Relaxed crystal structures

Mg2Nb3B4O3 (P-3m1), relaxed in PBE:
{"group": "P-3m1", "cell": {"a": 3.066, "c": 14.495}, "sites": [["Nb", "1a", 0, 0, 0], ["Nb", "2c", 0, 0, 0.2248], ["B", "2d", "1/3", "2/3", 0.1175], ["B", "2d", "2/3", "1/3", 0.1144], ["O", "2d", "1/3", "2/3", 0.3345], ["Mg", "2d", "2/3", "1/3", 0.4157], ["O", "1b", 0, 0, 0.5]]}

Li2Nb3B4O3 (P-3m1), relaxed in PBE:
{"group": "P-3m1", "cell": {"a": 3.063, "c": 15.049}, "sites": [["Nb", "1a", 0, 0, 0], ["Nb", "2c", 0, 0, 0.221], ["B", "2d", "1/3", "2/3", 0.113], ["B", "2d", "2/3", "1/3", 0.1109], ["O", "2d", "1/3", "2/3", 0.2997], ["Li", "2d", "2/3", "1/3", 0.4453], ["O", "1b", 0, 0, 0.5]]}

TiNbBO (Cmcm), relaxed in PBE:
{"group": "Cmcm", "cell": {"a": 3.141, "b": 17.768, "c": 3.079}, "sites": [["Nb", "4c", 0, 0.0736, 0.25], ["Ti", "4c", 0, 0.3204, 0.25], ["B", "4c", 0, 0.4731, 0.25], ["O", "4c", 0, 0.1984, 0.25]]}

ScNbBO (Cmcm), relaxed in PBE:
{"group": "Cmcm", "cell": {"a": 3.215, "b": 18.175, "c": 3.15}, "sites": [["Nb", "4c", 0, 0.0699, 0.25], ["Sc", "4c", 0, 0.3201, 0.25], ["B", "4c", 0, 0.4721, 0.25], ["O", "4c", 0, 0.1956, 0.25]]}

Sr2Nb5O9 (P4/mmm), relaxed in PBE:
{"group": "P4/mmm", "cell": {"a": 4.17, "c": 12.123}, "sites": [["Nb", "2f", 0, 0.5, 0], ["O", "1a", 0, 0, 0], ["Nb", "2h", 0.5, 0.5, 0.1651], ["O", "4i", 0, 0.5, 0.1766], ["Sr", "2g", 0, 0, 0.3309], ["O", "2h", 0.5, 0.5, 0.3386], ["Nb", "1d", 0.5, 0.5, 0.5], ["O", "2e", 0, 0.5, 0.5]]}

NbVO2 (R-3m), relaxed in PBE:
{"group": "R-3m", "cell": {"a": 5.791, "c": 14.071}, "sites": [["Nb", "9e", 0.5, 0, 0], ["V", "9d", 0.5, 0, 0.5], ["O", "18h", 0.5044, 0.4956, 0.2457]]}

ScNbBO (Pmmn), relaxed in PBE:
{"group": "Pmmn", "origin": 2, "cell": {"a": 3.226, "b": 3.154, "c": 18.007}, "sites": [["Nb", "2a", 0.25, 0.25, 0.0514], ["B", "2a", 0.25, 0.25, 0.9049], ["B", "2b", 0.25, 0.75, 0.8486], ["Nb", "2b", 0.25, 0.75, 0.1933], ["Sc", "2b", 0.25, 0.75, 0.6976], ["O", "2b", 0.25, 0.75, 0.3202], ["O", "2b", 0.25, 0.75, 0.5668], ["Sc", "2b", 0.25, 0.75, 0.4407]]}

NbBeBO (Cm), relaxed in PBE:
{"group": "Cm", "cell": {"a": 6.697, "b": 6.504, "c": 7.826, "beta": 102.32}, "sites": [["Nb", "4b", 0.0395, 0.249, 0.158], ["Nb", "2a", 0.971, 0, 0.8593], ["Nb", "2a", 0.4583, 0, 0.8574], ["B", "2a", 0.2696, 0, 0.0775], ["B", "2a", 0.767, 0, 0.0691], ["B", "4b", 0.2361, 0.2515, 0.9438], ["O", "4b", 0.111, 0.1827, 0.4389], ["Be", "2a", 0.2717, 0, 0.4272], ["Be", "2a", 0.9469, 0, 0.431], ["O", "2a", 0.466, 0, 0.5799], ["O", "2a", 0.8261, 0, 0.5808], ["Be", "4b", 0.6499, 0.1649, 0.5953]]}

TiNbO2 (R-3m), relaxed in PBE:
{"group": "R-3m", "cell": {"a": 5.894, "c": 14.325}, "sites": [["Nb", "9e", 0.5, 0, 0], ["Ti", "9d", 0.5, 0, 0.5], ["O", "18h", 0.5022, 0.4978, 0.248]]}
